Relaxed crystal structures

Nb4VSi3 (I4/mcm), relaxed in r2SCAN:
{"group": "I4/mcm", "cell": {"a": 6.44, "c": 11.915}, "sites": [["V", "4c", 0, 0, 0], ["Nb", "16l", 0.167, 0.667, 0.148], ["Si", "4a", 0, 0, 0.25], ["Si", "8h", 0.3681, 0.8681, 0]]}
